Relaxed surfaces of Nb4GaC2 (Cmcm)

Miller indices refer to the conventional cell with roughly a = 3.3 Å, b = 10.6 Å, c = 11.1 Å. A slab's termination, or an adsorbate's site, needn't be the most stable one. Unless it was free, the lattice is the bulk crystal's, which may come from another functional.

A (130) slab with OH added as an adsorbate (C16Ga8HNb32O), relaxed in RPBE with the first 28 atoms held:
58
Lattice="7.2936 0 0 0 11.2905 0 0 0 23.6199" pbc="T T F"
Ga 6.912 8.468 5.895
Nb 2.241 8.468 6.526
Nb 4.785 6.837 6.578
Nb 4.785 10.099 6.578
C 2.654 6.31 6.683
C 2.654 10.626 6.683
C 5.585 0.74 7.037
C 5.585 4.905 7.037
Nb 0.447 5.698 7.101
Nb 0.447 11.237 7.101
Ga 1.319 2.823 7.217
Nb 3.483 1.208 7.468
Nb 3.483 4.437 7.468
Nb 6.015 2.823 7.558
Ga 4.669 8.468 8.612
Nb 0.007 8.468 8.681
Nb 2.551 6.832 8.897
Nb 2.551 10.104 8.897
C 0.404 6.337 9.154
C 0.404 10.599 9.154
Nb 5.503 5.679 9.364
Nb 5.503 11.257 9.364
C 3.329 0.723 9.585
C 3.329 4.922 9.585
Nb 1.2 1.245 9.86
Nb 3.774 2.823 9.946
Nb 1.2 4.4 9.86
Ga 6.365 2.823 10.107
Ga 2.41 8.468 11.031
Nb 4.999 8.468 11.181
Nb 0.277 6.888 11.257
Nb 0.277 10.048 11.257
C 5.441 6.358 11.54
C 5.441 10.577 11.539
Nb 3.262 0.045 11.757
Nb 3.262 5.601 11.756
C 1.063 0.694 11.96
C 1.063 4.951 11.96
Nb 6.209 1.209 12.219
Nb 6.21 4.436 12.219
Nb 1.481 2.823 12.403
Ga 4.088 2.824 12.522
Nb 2.75 8.468 13.592
Nb 5.272 6.842 13.652
Nb 5.272 10.094 13.652
Ga 0.145 8.468 13.87
Nb 1.046 0.13 14.022
Nb 1.047 5.515 14.022
C 3.18 6.37 14.079
C 3.18 10.566 14.078
C 6.127 0.643 14.393
C 6.127 5.002 14.393
Nb 3.969 1.213 14.591
Nb 3.969 4.434 14.595
Nb 6.43 2.822 14.681
Ga 1.706 2.823 15.129
O 4.737 2.822 16.064
H 4.633 2.823 17.027

A (130) slab with OH added as an adsorbate (C16Ga8HNb32O), relaxed in RPBE with the first 28 atoms held:
58
Lattice="7.2936 0 0 0 11.2905 0 0 0 23.6199" pbc="T T F"
Ga 6.912 8.468 5.895
Nb 2.241 8.468 6.526
Nb 4.785 6.837 6.578
Nb 4.785 10.099 6.578
C 2.654 6.31 6.683
C 2.654 10.626 6.683
C 5.585 0.74 7.037
C 5.585 4.905 7.037
Nb 0.447 5.698 7.101
Nb 0.447 11.237 7.101
Ga 1.319 2.823 7.217
Nb 3.483 1.208 7.468
Nb 3.483 4.437 7.468
Nb 6.015 2.823 7.558
Ga 4.669 8.468 8.612
Nb 0.007 8.468 8.681
Nb 2.551 6.832 8.897
Nb 2.551 10.104 8.897
C 0.404 6.337 9.154
C 0.404 10.599 9.154
Nb 5.503 5.679 9.364
Nb 5.503 11.257 9.364
C 3.329 0.723 9.585
C 3.329 4.922 9.585
Nb 1.2 1.245 9.86
Nb 3.774 2.823 9.946
Nb 1.2 4.4 9.86
Ga 6.365 2.823 10.107
Ga 2.411 8.473 11.013
Nb 4.999 8.478 11.168
Nb 0.281 6.894 11.258
Nb 0.285 10.05 11.261
C 5.446 6.377 11.533
C 5.446 10.581 11.523
Nb 3.26 0.012 11.744
Nb 3.281 5.612 11.753
C 1.093 0.705 11.961
C 1.069 4.968 11.963
Nb 6.237 1.196 12.21
Nb 6.206 4.45 12.214
Nb 1.466 2.846 12.406
Ga 4.094 2.733 12.605
Nb 5.298 6.875 13.646
Nb 2.764 8.498 13.561
Nb 5.296 10.105 13.629
Ga 0.164 8.491 13.907
Nb 1.059 0.085 14.005
Nb 1.038 5.601 14.011
C 3.194 6.423 14.089
C 3.218 10.593 14.051
C 6.158 0.665 14.395
C 6.122 4.996 14.417
Nb 3.989 4.496 14.519
Nb 6.521 2.831 14.57
Nb 4.041 1.114 14.954
Ga 1.843 2.936 15.167
O 4.005 0.852 16.856
H 3.735 1.412 17.598
